Relaxed surfaces of ZrTaN (P4/nmm)

Miller indices refer to the conventional cell with roughly a = 3.3 Å, c = 7.9 Å. A slab's termination, or an adsorbate's site, needn't be the most stable one. Unless it was free, the lattice is the bulk crystal's, which may come from another functional.

A (001) slab (4 N, 4 Ta and 4 Zr atoms), relaxed in r2SCAN:
12
Lattice="3.3397 0 0 0 3.3397 0 0 0 28.3649" pbc="T T F"
N 0.835 0.835 7.469
Zr 2.505 2.505 7.675
Ta 0.835 0.835 9.622
Ta 2.505 2.505 10.974
Zr 0.835 0.835 13.048
N 2.505 2.505 13.093
N 0.835 0.835 15.272
Zr 2.505 2.505 15.317
Ta 0.835 0.835 17.39
Ta 2.505 2.505 18.743
Zr 0.835 0.835 20.689
N 2.505 2.505 20.895

A (110) slab (10 N, 10 Ta and 10 Zr atoms), relaxed in r2SCAN:
30
Lattice="4.7231 0 0 0 7.7792 0 0 0 24.4461" pbc="T T F"
N 2.362 1.112 7.537
Ta 2.362 3.176 7.45
Ta 0 4.603 7.45
N 0 6.667 7.537
Zr 0 1.096 7.666
Zr 2.362 6.683 7.666
Ta 0 3.245 9.834
Ta 2.362 4.534 9.834
N 0 1.073 9.88
Zr 2.362 1.185 9.917
Zr 0 6.595 9.917
N 2.362 6.706 9.88
N 2.362 1.074 12.223
Zr 0 1.169 12.223
Ta 2.362 3.23 12.223
Ta 0 4.549 12.223
Zr 2.362 6.61 12.223
N 0 6.705 12.223
Zr 2.362 1.185 14.529
Zr 0 6.595 14.529
N 0 1.073 14.566
Ta 0 3.245 14.612
Ta 2.362 4.534 14.612
N 2.362 6.706 14.566
Zr 0 1.096 16.78
Zr 2.362 6.683 16.78
N 2.362 1.112 16.909
N 0 6.667 16.909
Ta 2.362 3.176 16.996
Ta 0 4.603 16.996

A (210) slab (14 N, 14 Ta and 14 Zr atoms), relaxed in r2SCAN:
42
Lattice="7.4678 0 0 0 7.7792 0 0 0 24.7082" pbc="T T F"
Ta 0.248 3.095 7.525
N 0.569 1.136 7.67
Zr 0.547 6.753 7.744
Ta 2.514 4.526 8.214
N 2.621 6.682 8.275
Zr 2.631 1.159 8.455
Ta 4.917 3.18 8.839
N 4.806 1.101 9.079
Zr 4.723 6.666 9.123
Ta 7.098 4.577 9.704
N 7.048 6.711 9.725
Zr 7.025 1.163 9.755
N 1.87 1.09 10.525
Ta 1.846 3.234 10.492
Zr 1.864 6.626 10.544
Ta 4.112 4.505 11.175
N 4.123 6.7 11.234
Zr 4.112 1.198 11.337
Zr 6.359 6.608 11.947
N 6.352 1.08 11.952
Ta 6.349 3.23 11.967
Ta 1.119 4.549 12.741
Zr 1.109 1.171 12.761
N 1.116 6.699 12.756
Zr 3.356 6.581 13.371
N 3.345 1.079 13.474
Ta 3.356 3.275 13.533
Zr 5.604 1.153 14.164
Ta 5.622 4.545 14.216
N 5.598 6.689 14.183
N 0.419 1.069 14.984
Ta 0.37 3.202 15.004
Zr 0.443 6.616 14.953
Zr 2.745 1.113 15.586
N 2.662 6.678 15.629
Ta 2.551 4.599 15.869
Zr 4.837 6.62 16.253
N 4.847 1.097 16.433
Ta 4.953 3.253 16.495
Zr 6.921 1.026 16.964
N 6.899 6.643 17.038
Ta 7.219 4.684 17.183
